Relaxed structures: MgSe/ZnSe0.75Te0.25 on CdS(001)

Each layer is strained to the substrate's lattice, and an alloy is one quasirandom cell.

Bulk ZnSe0.75Te0.25, strained in its (001) plane (12 Se, 4 Te and 16 Zn atoms), relaxed in r2SCAN+rVV10:
32
Lattice="8.2915 0 0 0 8.2915 0 0 0 11.254" pbc="T T T"
Zn 0.1 4.133 0.624
Zn 0.019 0.012 0.706
Zn 4.124 0.001 0.725
Zn 4.043 4.147 0.653
Se 2.057 0.019 2.08
Se 6.233 0.02 2.074
Se 2.055 4.127 2.085
Te 6.234 4.129 2.082
Zn 1.986 6.225 3.384
Zn 2.067 2.066 3.468
Zn 6.314 6.312 3.507
Zn 6.228 1.984 3.582
Se 0.049 2.054 4.894
Se 4.1 2.056 4.888
Se 0.052 6.233 4.897
Te 4.103 6.233 4.894
Zn 0.105 0.004 6.276
Zn 0.093 4.137 6.254
Zn 4.051 4.053 6.332
Zn 4.039 0.092 6.356
Se 2.053 0.017 7.771
Te 6.235 0.014 7.764
Se 2.053 4.131 7.767
Te 6.236 4.13 7.763
Zn 2.061 2.062 9.147
Zn 2.072 6.233 9.127
Zn 6.23 2.072 9.336
Zn 6.216 6.218 9.309
Se 0.055 2.053 10.58
Se 4.093 2.057 10.583
Se 0.051 6.237 10.578
Se 4.091 6.236 10.581

A superlattice of the two layers (24 Mg, 42 Se, 6 Te and 24 Zn atoms), relaxed in r2SCAN:
96
Lattice="8.2915 0 0 0 8.2915 0 0 0 34.9894" pbc="T T T"
Mg 0.016 0.005 0.737
Mg 8.289 4.138 0.696
Mg 4.148 4.022 0.817
Mg 4.13 0.122 0.86
Se 2.039 0.022 2.311
Se 6.251 0.021 2.279
Se 2.04 4.125 2.264
Se 6.252 4.125 2.265
Mg 2.048 2.086 3.809
Mg 6.246 2.077 3.8
Mg 2.07 6.208 3.766
Mg 6.224 6.216 3.758
Se 4.15 2.078 5.276
Se 8.29 2.078 5.324
Se 4.15 6.217 5.262
Se 8.291 6.217 5.275
Mg 0.001 4.161 6.799
Mg 4.149 4.151 6.779
Mg 0.002 8.281 6.794
Mg 4.148 8.29 6.774
Se 2.08 -0.001 8.287
Se 6.216 -0.001 8.286
Se 2.08 4.151 8.288
Se 6.216 4.151 8.287
Mg 2.076 2.076 9.79
Mg 6.221 2.077 9.786
Mg 2.077 6.221 9.793
Mg 6.22 6.22 9.79
Se 0.001 2.08 11.291
Se 4.151 2.08 11.29
Se 0.001 6.217 11.291
Se 4.151 6.217 11.289
Mg 4.159 0 12.782
Mg 8.285 0.002 12.788
Mg 0.002 4.149 12.804
Mg 4.15 4.151 12.799
Se 2.08 4.154 14.304
Se 6.218 4.154 14.309
Se 2.08 8.288 14.262
Se 6.218 8.289 14.299
Mg 2.092 2.054 15.769
Mg 6.208 2.073 15.798
Mg 2.08 6.243 15.791
Mg 6.219 6.225 15.819
Se 0.018 2.05 17.248
Se 4.135 2.055 17.305
Se 0.018 6.244 17.299
Se 4.135 6.246 17.317
Zn 0.083 4.122 18.589
Zn 4.066 4.148 18.64
Zn 0.004 0.028 18.674
Zn 4.152 0.009 18.717
Se 2.056 0.021 20.045
Se 2.052 4.125 20.047
Se 6.245 0.025 20.087
Te 6.242 4.125 20.087
Zn 2.067 2.066 21.448
Zn 1.985 6.224 21.366
Zn 6.32 6.31 21.505
Zn 6.236 1.986 21.593
Se 0.059 2.055 22.897
Se 4.096 2.056 22.883
Se 0.057 6.229 22.896
Te 4.1 6.231 22.884
Zn 0.1 0.001 24.277
Zn 0.092 4.135 24.266
Zn 4.048 4.054 24.331
Zn 4.032 0.089 24.352
Se 2.049 0.009 25.775
Te 6.228 0.01 25.771
Se 2.054 4.127 25.774
Te 6.23 4.128 25.772
Zn 2.064 6.228 27.139
Zn 2.052 2.054 27.156
Zn 6.206 6.215 27.327
Zn 6.223 2.068 27.35
Se 0.053 2.05 28.598
Se 4.081 2.055 28.6
Se 0.048 6.232 28.596
Se 4.079 6.231 28.599
Zn 0.104 4.13 29.907
Zn 4.025 4.144 29.935
Zn 0.027 0.008 29.987
Zn 4.113 8.289 29.997
Se 6.229 0.015 31.334
Te 6.225 4.132 31.343
Se 2.058 0.01 31.385
Se 2.05 4.126 31.397
Zn 1.99 6.223 32.72
Zn 6.222 1.981 32.833
Zn 2.06 2.056 32.791
Zn 6.305 6.314 32.773
Se 0.007 2.05 34.192
Se 4.131 2.05 34.184
Se 0.014 6.239 34.196
Te 4.133 6.238 34.217
